Relaxed structures from a DFT study of these cases:
- Ti on Zn's site with added H near the interface of amorphous HfO2 on amorphous InGaZn4O7
- Ti on Zn's site near the interface of amorphous HfO2 on amorphous InGaZn4O7

They can include metastable forms and reference structures, such as a clean host or a free molecule. Learned potentials proposed many of the starting structures, and made any amorphous part.

A periodic cell (Ga11HHf40In11O157TiZn43, charge +3), relaxed in r2SCAN:
264
Lattice="11 0 0 0 11 0 0 0 26.5684" pbc="T T T"
O 4.403 8.597 0.085
O 2.933 6.493 0.639
O 10.907 7.144 0.596
In 1.527 2.563 0.81
O 6.76 8.996 0.924
O 9.709 9.528 0.911
Zn 0.148 10.831 1.047
Zn 7.307 7.134 1.136
O 6.148 5.568 1.3
Zn 2.853 8.399 1.391
O 1.856 9.993 1.43
O 5.165 0.001 1.51
Zn 5.856 1.828 1.479
O 1.339 4.505 1.485
In 7.975 10.548 1.592
O 10.869 1.625 1.97
Zn 4.386 5.994 1.955
Zn 3.312 0.078 2.139
Zn 10.149 7.965 2.236
O 7.782 1.496 2.251
O 2.626 1.885 2.455
Zn 5.536 9.203 2.522
O 5.356 3.296 2.599
O 8.886 4.163 2.645
Ga 9.296 2.398 2.716
Zn 6.911 4.386 2.689
O 8.395 7.269 2.8
O 4.25 7.833 2.797
Zn 1.451 5.192 3.257
O 3.427 5.474 3.643
O 7.055 9.993 3.594
Zn 0.965 1.852 3.691
O 0.083 6.502 3.688
In 3.705 3.236 3.768
O 10.249 9.161 3.96
O 3.978 10.549 3.974
In 9.023 5.705 4.134
Zn 5.755 0.222 4.426
O 1.693 3.529 4.448
Zn 8.163 8.652 4.429
O 9.933 1.885 4.457
Ga 3.686 7.157 4.492
O 7.07 4.87 4.616
O 2.184 8.336 4.588
Zn 10.108 10.955 4.677
Ga 0.401 7.933 4.819
O 1.268 0.323 5.083
O 4.986 2.056 5.055
Ga 2.719 10.037 5.155
Zn 6.326 3.365 5.478
O 8.224 7.192 5.691
O 5.016 7.415 5.713
Zn 0.969 4.62 5.947
O 9.985 4.929 5.893
Zn 9.505 3.025 6.071
Zn 6.486 6.156 6.053
O 8.913 10.499 6.135
O 5.974 10.825 6.411
O 2.211 5.986 6.471
O 0.024 7.919 6.611
Ga 1.172 1.321 6.661
Zn 4.624 1.275 6.784
O 7.728 2.413 6.753
O 0.362 2.92 6.946
O 5.387 4.557 6.89
Zn 5.278 8.97 6.858
O 3.304 9.588 6.862
Ga 7.635 0.507 6.959
In 9.431 6.534 7.344
Zn 10.121 9.555 7.317
Zn 3.701 5.255 7.439
O 2.821 1.167 7.485
O 0.302 0.121 7.785
Zn 1.784 7.404 7.76
O 7.682 5.488 8.067
In 6.628 3.64 8.413
Ga 2.592 10.386 8.441
O 5.228 2.055 8.499
O 6.248 8.275 8.465
Zn 0.656 3.907 8.691
O 9.289 8.389 8.712
O 7.605 0.212 8.774
O 10.838 5.694 8.775
O 2.626 4.037 8.863
O 3.503 6.781 8.962
O 1.523 8.928 8.953
Zn 3.312 2.262 9.195
Zn 5.762 0.531 9.519
Ga 0.266 0.872 9.49
O 4.239 10.257 9.486
In 6.714 6.449 9.643
Zn 4.484 8.312 9.637
O 10.824 2.579 9.822
In 7.593 9.321 9.85
O 2.058 0.621 9.96
O 5.435 4.795 10.072
In 10.784 8.919 10.169
O 9.927 10.93 10.283
O 7.447 3.02 10.418
In 3.355 5.293 10.412
Zn 8.258 1.231 10.5
Ga 10.368 5.946 10.52
O 8.483 6.094 10.875
O 6.001 7.977 10.991
O 4.09 2.03 11.086
O 0.538 7.232 11.22
O 6.732 10.946 11.173
Zn 5.673 3.228 11.35
In 3.553 10.914 11.433
O 8.911 8.859 11.482
Zn 8.48 4.216 11.589
O 10.482 4.524 11.694
Zn 10.752 2.582 11.757
O 3.545 8.772 11.774
O 0.916 9.862 11.878
O 2.299 4.414 12.031
Zn 2.61 2.515 12.223
Zn 9.519 10.556 12.247
O 4.07 6.264 12.31
O 9.152 1.52 12.378
Ti 1.835 8.394 12.404
Zn 8.401 7.319 12.506
H 3.186 6.508 12.689
Ga 5.146 7.782 12.656
O 0.997 1.718 12.97
Zn 0.645 5.311 13.066
Zn 6.434 10.873 13.093
O 5.355 3.789 13.206
O 4.429 0.247 13.349
O 6.695 6.983 13.427
O 8.348 4.073 13.542
O 1.77 6.849 13.522
Zn 3.615 4.655 13.585
Zn 0.917 10.818 13.729
O 9.708 6.566 13.817
Zn 6.63 5.037 13.898
O 6.801 1.603 14.042
Ga 8.51 2.268 13.99
O 10.142 9.955 13.985
O 2.146 9.223 14.101
O 3.058 2.726 14.254
O 7.266 9.63 14.345
O 4.649 8.196 14.498
O 0.062 4.158 14.629
Zn 10.469 8.121 14.565
Hf 5.003 2.203 14.736
Zn 3.998 10.114 14.926
Hf 1.175 2.499 14.999
O 3.172 5.516 15.226
O 9.659 1.575 15.317
Hf 9.387 5.171 15.308
Hf 2.595 7.478 15.409
O 1.361 0.571 15.509
Hf 6.69 7.834 15.457
Hf 8.835 10.314 15.529
O 7.388 5.851 15.558
O 0.702 7.689 16.012
O 4.743 0.726 16.079
O 5.116 3.737 16.06
O 8.658 8.293 16.054
O 8.233 3.701 16.177
O 7.615 0.556 16.551
O 3.104 9.193 16.633
O 10.433 9.882 16.747
O 1.875 3.243 16.751
O 5.613 6.701 16.923
O 5.979 9.205 16.922
Hf 3.359 4.679 17.052
O 9.799 5.967 17.099
Hf 1.436 10.351 17.122
Hf 8.777 2.119 17.31
Hf 6.643 4.789 17.327
O 3.039 6.688 17.473
Hf 10.331 7.884 17.59
Hf 5.87 0.167 17.661
Hf 4.585 8.063 17.989
O 10.226 3.528 18.141
O 1.986 0.816 18.244
O 10.231 0.996 18.308
O 7.262 2.989 18.349
O 4.829 4.507 18.465
Hf 0.887 2.422 18.602
O 0.827 9.055 18.648
O 7.666 5.901 18.737
O 8.925 8.658 18.922
O 4.644 10.004 18.866
O 7.48 0.391 19
O 2.247 4.07 19.128
O 5.113 1.612 19.18
Hf 9.501 5.144 19.236
O 0.166 6.582 19.207
Hf 9.268 10.661 19.632
O 5.548 7.526 19.728
Hf 4.175 3.377 20.064
Hf 7.63 7.721 20.235
Hf 7.159 2.087 20.34
O 8.586 3.693 20.442
Hf 1.59 5.602 20.398
Hf 4.346 0.098 20.515
O 0.547 2.123 20.548
Hf 1.186 8.905 20.579
O 2.649 7.443 20.659
O 2.413 10.443 20.697
O 8.933 1.194 20.863
O 10.803 4.701 20.902
O 8.894 6.45 20.976
O 10.814 10.375 21.013
O 3.293 1.817 21.073
O 5.851 3.517 21.101
O 8.259 9.567 21.222
O 3.394 4.861 21.329
O 6.115 0.605 21.427
Hf 4.653 7.413 21.647
Hf 9.907 2.805 21.677
O 4.713 9.486 21.78
Hf 1.565 0.914 21.898
O 10.976 7.891 22.034
O 6.681 7.994 22.111
O 1.321 5.812 22.477
O 5.679 5.911 22.578
Hf 10.03 5.986 22.633
Hf 6.575 10.054 22.647
O 7.792 2.578 22.673
O 1.551 3.036 22.869
Hf 9.926 9.858 22.889
O 10.788 1.123 23.006
Hf 6.467 4.114 23.016
O 1.439 9.656 22.985
O 10.191 3.984 23.333
Hf 2.79 4.453 23.273
O 3.563 7.422 23.363
O 8.162 5.492 23.479
Hf 1.519 7.631 23.52
O 8.276 10.866 23.528
O 4.57 3.454 23.633
O 2.534 0.852 23.707
O 8.901 8.175 23.701
Hf 7.057 7.13 24.089
O 5.707 0.626 24.226
O 6.08 8.947 24.455
Hf 7.706 1.473 24.647
Hf 0.384 2.48 24.569
O 10.912 6.725 24.561
O 2.399 5.725 24.84
O 10.707 9.73 24.806
Hf 4.083 1.829 24.872
O 7.13 3.558 25.004
Zn 9.049 4.131 25.041
Hf 1.828 10.425 24.987
O 9.47 2.081 25.199
O 5.577 6.091 25.197
O 2.1 8.422 25.308
O 2.347 2.992 25.404
Hf 3.899 7.147 25.45
Hf 9.813 8.135 25.708
O 3.639 0.02 25.811
O 10.926 4.12 25.829
O 8.124 7.085 25.903
O 0.849 0.931 26.018
Hf 5.554 10.177 26.08
O 7.285 0.356 26.285
Zn 5.873 4.394 26.299
O 5.033 2.615 26.422
Hf 1.057 5.686 26.446

A periodic cell (Ga11HHf40In11O157TiZn43, charge +3), relaxed in r2SCAN:
264
Lattice="11 0 0 0 11 0 0 0 26.5684" pbc="T T T"
O 4.397 8.597 0.099
O 2.923 6.501 0.642
O 10.901 7.138 0.569
In 1.529 2.54 0.825
O 6.764 9.003 0.92
O 9.71 9.532 0.861
Zn 0.176 10.807 1.044
Zn 7.289 7.135 1.115
O 6.142 5.564 1.306
Zn 2.844 8.404 1.382
O 5.153 0.002 1.515
Zn 5.875 1.82 1.467
O 1.337 4.494 1.486
O 1.836 9.971 1.592
In 7.988 10.552 1.573
Zn 4.382 6.011 1.94
O 10.878 1.617 1.979
Zn 3.319 0.079 2.172
Zn 10.106 7.96 2.17
O 7.801 1.488 2.258
O 2.632 1.886 2.481
Zn 5.541 9.216 2.511
O 5.39 3.27 2.624
Ga 9.307 2.403 2.715
O 8.886 4.165 2.659
Zn 6.914 4.398 2.696
O 8.38 7.264 2.794
O 4.264 7.841 2.809
Zn 1.47 5.197 3.247
O 3.447 5.475 3.642
O 0.079 6.504 3.649
O 7.056 10.001 3.596
Zn 0.971 1.863 3.704
In 3.726 3.234 3.769
O 10.212 9.207 3.886
O 4.003 10.548 4.01
In 9.027 5.711 4.136
Zn 8.142 8.64 4.407
Zn 5.779 0.218 4.458
O 9.945 1.905 4.466
O 1.713 3.545 4.467
Ga 3.732 7.153 4.49
O 7.073 4.89 4.636
O 2.188 8.311 4.636
Ga 0.362 7.986 4.703
Zn 10.074 10.973 4.673
O 1.265 0.312 5.08
O 5.01 2.049 5.067
Ga 2.716 10.042 5.144
Zn 6.354 3.358 5.461
O 8.257 7.208 5.694
O 5.036 7.421 5.747
Zn 0.964 4.648 5.944
O 9.999 4.94 5.895
Zn 9.52 3.033 6.085
Zn 6.507 6.154 6.102
O 8.913 10.524 6.155
O 2.263 5.998 6.469
O 0.021 7.974 6.511
O 5.979 10.825 6.461
Ga 1.185 1.313 6.658
Zn 4.67 1.314 6.817
O 7.734 2.431 6.768
O 5.348 4.506 6.881
Zn 5.312 8.966 6.907
O 3.221 9.477 6.87
Ga 7.644 0.524 7.004
O 0.393 2.921 6.951
Zn 1.89 7.745 7.258
Zn 10.115 9.57 7.335
O 2.851 1.151 7.449
Zn 3.609 5.013 7.359
In 9.46 6.55 7.353
O 0.318 0.108 7.781
O 7.617 5.537 7.999
In 6.615 3.661 8.423
O 5.236 2.069 8.542
O 6.296 8.342 8.527
Ga 2.624 10.424 8.458
Zn 0.626 3.874 8.718
O 9.402 8.383 8.744
O 7.675 0.262 8.823
O 10.749 5.606 8.775
O 2.626 4.101 8.904
O 1.605 8.88 8.9
Zn 3.312 2.285 9.233
O 3.455 7.092 9.285
H 2.634 7.66 9.347
Ga 0.233 0.867 9.478
O 4.236 10.367 9.496
Zn 5.791 0.571 9.621
In 6.769 6.466 9.665
O 10.718 2.553 9.813
O 2.036 0.692 9.905
Zn 4.726 8.525 9.88
In 7.747 9.345 9.883
O 5.373 4.884 10.062
In 10.945 8.88 10.259
O 7.399 3.072 10.431
O 10.035 10.843 10.369
In 3.32 5.381 10.508
Ga 10.414 5.911 10.538
Zn 8.255 1.289 10.554
O 8.532 6.084 10.872
O 4.078 2.042 11.1
O 0.738 7.111 11.148
O 6.212 7.928 11.081
O 6.814 10.925 11.202
Zn 5.625 3.29 11.357
O 9.035 8.795 11.515
In 3.383 10.94 11.493
Zn 8.484 4.229 11.611
O 10.486 4.477 11.706
Zn 10.771 2.534 11.771
O 3.861 8.925 11.821
O 1.356 9.688 11.803
O 2.257 4.401 12.036
Zn 2.657 2.54 12.314
O 3.694 6.571 12.331
Zn 9.455 10.534 12.305
O 9.137 1.5 12.393
Ti 2.169 8.089 12.43
Zn 8.33 7.315 12.525
Ga 5.139 7.74 12.697
O 1.025 1.616 12.927
Zn 0.665 5.214 13.091
Zn 6.381 10.888 13.113
O 5.231 3.881 13.186
O 4.392 0.334 13.389
O 8.307 4.055 13.536
Zn 3.566 4.92 13.498
O 6.642 6.906 13.463
Zn 1.04 10.657 13.63
O 1.398 6.909 13.727
O 9.585 6.566 13.873
O 6.746 1.662 13.993
Ga 8.483 2.261 14.024
Zn 6.594 4.979 13.959
O 10.249 9.857 13.954
O 2.352 9.104 14.061
O 2.986 2.744 14.287
O 7.291 9.595 14.275
Zn 10.748 7.987 14.373
O 0.022 4.075 14.603
O 4.698 8.167 14.603
Hf 4.924 2.214 14.704
Zn 4.047 10.1 14.934
Hf 1.107 2.39 14.993
O 3.095 5.52 15.23
O 9.704 1.55 15.286
Hf 9.37 5.136 15.294
O 1.391 0.436 15.433
Hf 2.619 7.484 15.483
Hf 6.692 7.807 15.479
Hf 8.876 10.255 15.473
O 7.377 5.815 15.593
O 5.079 3.755 16.045
O 4.757 0.749 16.086
O 8.209 3.638 16.146
O 0.751 7.938 16.112
O 8.609 8.314 16.127
O 7.632 0.521 16.473
O 1.827 3.188 16.731
O 3.137 9.181 16.697
O 10.347 9.96 16.826
O 5.982 9.206 16.922
Hf 3.329 4.631 17.029
O 9.839 5.98 17.042
O 5.632 6.701 16.96
Hf 1.401 10.279 17.096
Hf 8.748 2.072 17.312
Hf 6.63 4.772 17.331
O 3.052 6.656 17.494
Hf 5.899 0.154 17.629
Hf 10.26 7.912 17.558
Hf 4.598 8.062 18.002
O 10.219 3.534 18.108
O 1.937 0.783 18.188
O 10.223 1.041 18.347
O 7.262 2.998 18.348
O 4.816 4.494 18.446
Hf 0.877 2.406 18.574
O 7.691 5.892 18.719
O 0.732 9.088 18.695
O 7.54 0.447 18.934
O 8.893 8.664 18.946
O 4.703 10.002 18.883
O 2.249 4.062 19.099
O 5.133 1.613 19.18
Hf 9.518 5.13 19.207
O 0.154 6.567 19.185
Hf 9.302 10.654 19.611
O 5.558 7.51 19.744
Hf 4.186 3.38 20.047
Hf 7.632 7.713 20.245
Hf 7.17 2.086 20.333
Hf 1.59 5.614 20.348
O 8.597 3.68 20.435
Hf 4.361 0.104 20.504
O 0.562 2.134 20.548
O 2.654 7.455 20.625
Hf 1.196 8.923 20.592
O 2.419 10.47 20.652
O 8.931 1.17 20.878
O 10.814 4.696 20.887
O 8.892 6.435 20.978
O 10.824 10.4 21.026
O 3.304 1.828 21.062
O 5.857 3.518 21.097
O 8.269 9.568 21.237
O 3.409 4.89 21.293
O 6.134 0.593 21.416
Hf 4.647 7.416 21.642
Hf 9.914 2.789 21.663
O 4.7 9.489 21.787
Hf 1.58 0.926 21.873
O 10.956 7.918 22.043
O 6.672 8.001 22.118
O 1.321 5.84 22.443
O 5.682 5.914 22.588
Hf 10.044 5.965 22.602
O 7.789 2.575 22.678
Hf 6.562 10.053 22.656
O 1.587 3.068 22.894
O 1.525 9.645 22.939
Hf 9.887 9.874 22.856
O 10.812 1.128 23.01
Hf 6.468 4.112 23.009
Hf 2.813 4.504 23.232
O 10.202 3.97 23.318
O 3.545 7.383 23.353
O 8.171 5.488 23.48
Hf 1.499 7.644 23.516
O 8.259 10.873 23.542
O 4.568 3.467 23.64
O 2.551 0.875 23.685
O 8.864 8.199 23.71
Hf 7.049 7.125 24.082
O 5.694 0.625 24.231
O 10.899 6.716 24.54
O 6.049 8.936 24.463
Hf 7.699 1.488 24.649
Hf 0.392 2.485 24.568
O 10.74 9.694 24.739
O 2.392 5.715 24.844
Hf 4.071 1.844 24.876
Hf 1.832 10.432 24.925
O 7.124 3.563 25.002
Zn 9.046 4.141 25.017
O 9.469 2.081 25.19
O 5.566 6.096 25.209
O 2.109 8.438 25.3
Hf 3.889 7.155 25.445
O 2.335 2.961 25.457
Hf 9.805 8.131 25.668
O 3.621 0.019 25.81
O 10.912 4.12 25.825
O 8.121 7.074 25.899
O 0.842 0.893 26.01
Hf 5.537 10.184 26.074
O 7.259 0.378 26.296
Zn 5.865 4.399 26.293
O 5.032 2.619 26.43
Hf 1.05 5.67 26.442

A periodic cell (Ga11HHf40In11O157TiZn43, charge +2, net moment 1 μB), relaxed in r2SCAN:
264
Lattice="11 0 0 0 11 0 0 0 26.5684" pbc="T T T"
O 4.396 8.591 0.091
O 2.925 6.49 0.639
O 10.897 7.133 0.561
In 1.53 2.535 0.831
O 6.756 9.002 0.923
O 9.707 9.527 0.852
Zn 7.29 7.137 1.124
Zn 0.169 10.806 1.053
O 6.145 5.565 1.295
Zn 2.856 8.395 1.4
O 5.152 0.001 1.507
Zn 5.867 1.82 1.48
O 1.328 4.491 1.483
O 1.847 9.971 1.543
In 7.987 10.546 1.581
Zn 4.385 5.993 1.948
O 10.874 1.615 1.972
Zn 3.317 0.077 2.172
O 7.796 1.493 2.242
Zn 10.108 7.953 2.175
O 2.632 1.881 2.482
Zn 5.54 9.213 2.53
O 5.366 3.29 2.597
O 8.883 4.168 2.647
Ga 9.302 2.405 2.714
Zn 6.909 4.395 2.696
O 8.376 7.27 2.791
O 4.265 7.83 2.806
Zn 1.46 5.194 3.249
O 3.44 5.47 3.636
O 0.075 6.514 3.631
O 7.057 10.005 3.591
Zn 0.966 1.864 3.707
In 3.725 3.233 3.784
O 10.219 9.21 3.872
O 4.01 10.538 3.999
In 9.023 5.716 4.134
Zn 8.153 8.662 4.433
Zn 5.784 0.224 4.462
O 9.943 1.906 4.46
O 1.703 3.548 4.458
Ga 3.721 7.14 4.499
O 7.069 4.892 4.626
O 2.189 8.317 4.609
Ga 0.366 7.988 4.698
Zn 10.082 10.974 4.675
O 1.267 0.31 5.072
O 5.021 2.049 5.057
Ga 2.721 10.04 5.14
Zn 6.372 3.356 5.473
O 8.26 7.209 5.691
O 5.043 7.421 5.733
Zn 0.972 4.657 5.944
O 10.006 4.947 5.888
Zn 9.528 3.038 6.087
Zn 6.511 6.152 6.104
O 8.894 10.485 6.128
O 2.285 6.011 6.444
O 0.031 7.975 6.507
O 5.975 10.821 6.459
Ga 1.188 1.317 6.651
Zn 4.677 1.324 6.816
O 7.745 2.421 6.761
O 0.402 2.93 6.948
O 5.358 4.503 6.881
Zn 5.315 8.959 6.9
O 3.22 9.465 6.865
Ga 7.648 0.513 6.991
Zn 3.612 5.003 7.35
Zn 1.899 7.748 7.26
Zn 10.115 9.568 7.327
O 2.854 1.139 7.439
In 9.466 6.552 7.353
O 0.286 0.128 7.765
O 7.63 5.537 7.995
In 6.632 3.655 8.423
O 5.235 2.07 8.546
O 6.294 8.337 8.525
Ga 2.636 10.426 8.454
Zn 0.628 3.879 8.714
O 9.411 8.389 8.746
O 7.681 0.258 8.814
O 10.767 5.62 8.781
O 2.627 4.102 8.898
O 1.601 8.896 8.898
Zn 3.314 2.288 9.231
O 3.443 7.099 9.293
H 2.624 7.668 9.36
Ga 0.229 0.877 9.464
O 4.239 10.366 9.501
Zn 5.8 0.567 9.613
In 6.771 6.461 9.662
O 10.71 2.563 9.812
O 2.033 0.699 9.895
Zn 4.728 8.521 9.871
In 7.749 9.341 9.876
O 5.375 4.883 10.076
In 10.947 8.891 10.257
O 7.407 3.071 10.444
O 10.039 10.858 10.375
Zn 8.268 1.29 10.54
In 3.321 5.378 10.505
Ga 10.422 5.92 10.542
O 8.54 6.092 10.879
O 4.074 2.043 11.108
O 6.209 7.931 11.085
O 0.75 7.124 11.16
O 6.825 10.93 11.202
Zn 5.624 3.288 11.353
O 9.041 8.802 11.52
In 3.387 10.944 11.489
Zn 8.488 4.235 11.61
O 10.49 4.487 11.716
Zn 10.768 2.539 11.764
O 3.854 8.929 11.83
O 1.355 9.698 11.813
O 2.258 4.404 12.048
Zn 2.649 2.541 12.313
O 3.69 6.574 12.341
Zn 9.452 10.54 12.304
O 9.141 1.502 12.402
Ti 2.165 8.091 12.428
Zn 8.326 7.321 12.52
Ga 5.136 7.742 12.693
O 1.014 1.628 12.939
Zn 0.678 5.213 13.095
Zn 6.388 10.892 13.106
O 5.237 3.873 13.198
O 4.402 0.338 13.401
O 8.315 4.061 13.547
Zn 3.575 4.919 13.496
O 6.639 6.912 13.468
Zn 1.04 10.664 13.626
O 1.394 6.913 13.738
O 9.575 6.583 13.887
O 6.755 1.658 14.012
Ga 8.488 2.263 14.019
Zn 6.598 4.984 13.952
O 10.245 9.867 13.963
O 2.347 9.107 14.071
O 2.985 2.741 14.293
O 7.282 9.596 14.288
Zn 10.753 7.996 14.369
O 0.027 4.088 14.619
O 4.692 8.164 14.614
Hf 4.925 2.208 14.703
Zn 4.046 10.098 14.929
Hf 1.105 2.395 14.993
O 3.098 5.521 15.231
O 9.701 1.565 15.299
Hf 9.369 5.143 15.292
O 1.383 0.44 15.438
Hf 2.621 7.485 15.481
Hf 6.687 7.807 15.481
Hf 8.87 10.254 15.477
O 7.372 5.818 15.596
O 4.755 0.752 16.097
O 5.076 3.751 16.054
O 0.752 7.95 16.119
O 8.604 8.318 16.137
O 8.207 3.654 16.163
O 7.633 0.521 16.487
O 1.829 3.187 16.737
O 3.136 9.179 16.705
O 10.339 9.965 16.837
O 5.979 9.205 16.928
Hf 3.332 4.628 17.026
O 9.837 5.984 17.048
O 5.629 6.699 16.966
Hf 1.397 10.275 17.091
Hf 8.75 2.078 17.308
Hf 6.628 4.77 17.33
O 3.05 6.653 17.497
Hf 5.895 0.152 17.634
Hf 10.258 7.915 17.558
Hf 4.593 8.061 18.004
O 10.223 3.537 18.108
O 1.929 0.777 18.19
O 7.256 2.986 18.35
O 10.215 1.047 18.355
O 4.813 4.493 18.453
Hf 0.876 2.404 18.576
O 7.689 5.888 18.723
O 0.728 9.089 18.697
O 4.698 9.999 18.888
O 7.529 0.43 18.951
O 8.893 8.66 18.951
O 2.247 4.057 19.106
O 5.127 1.61 19.185
Hf 9.518 5.131 19.206
O 0.155 6.569 19.188
Hf 9.299 10.652 19.61
O 5.557 7.509 19.746
Hf 4.185 3.377 20.049
Hf 7.63 7.71 20.248
Hf 7.169 2.082 20.335
Hf 1.59 5.612 20.348
O 8.598 3.676 20.43
Hf 4.359 0.101 20.509
O 0.563 2.132 20.55
O 2.655 7.455 20.623
Hf 1.194 8.92 20.592
O 2.417 10.468 20.654
O 8.93 1.167 20.88
O 10.814 4.693 20.884
O 8.891 6.433 20.978
O 10.823 10.399 21.027
O 3.302 1.825 21.069
O 5.856 3.515 21.097
O 8.269 9.564 21.239
O 3.41 4.891 21.292
O 6.131 0.592 21.42
Hf 4.645 7.413 21.642
Hf 9.913 2.788 21.662
O 4.698 9.487 21.791
Hf 1.577 0.921 21.876
O 10.954 7.917 22.04
O 6.67 8 22.118
O 1.32 5.838 22.44
O 5.683 5.91 22.577
Hf 10.044 5.963 22.604
O 7.788 2.577 22.674
Hf 6.562 10.052 22.66
O 1.587 3.068 22.896
O 1.528 9.642 22.941
Hf 9.885 9.872 22.856
O 10.808 1.129 23.007
Hf 6.468 4.111 23.011
Hf 2.813 4.504 23.231
O 10.2 3.97 23.313
O 3.543 7.373 23.352
O 8.169 5.489 23.479
Hf 1.497 7.641 23.516
O 8.26 10.876 23.539
O 4.567 3.465 23.637
O 2.539 0.873 23.691
O 8.86 8.201 23.709
Hf 7.047 7.124 24.084
O 5.696 0.623 24.225
O 10.893 6.715 24.532
O 6.054 8.936 24.461
Hf 0.396 2.478 24.571
Hf 7.696 1.484 24.654
O 10.74 9.69 24.736
O 2.386 5.708 24.841
Hf 4.072 1.84 24.874
Hf 1.833 10.426 24.937
O 7.128 3.563 25.001
Zn 9.05 4.136 25.016
O 9.47 2.079 25.184
O 5.562 6.088 25.197
O 2.107 8.428 25.298
Hf 3.885 7.146 25.449
O 2.339 2.955 25.462
Hf 9.801 8.132 25.671
O 3.625 0.015 25.802
O 10.913 4.118 25.815
O 8.116 7.076 25.897
O 0.838 0.89 26.004
Hf 5.54 10.178 26.082
O 7.271 0.361 26.287
Zn 5.87 4.393 26.298
O 5.045 2.607 26.418
Hf 1.049 5.666 26.445
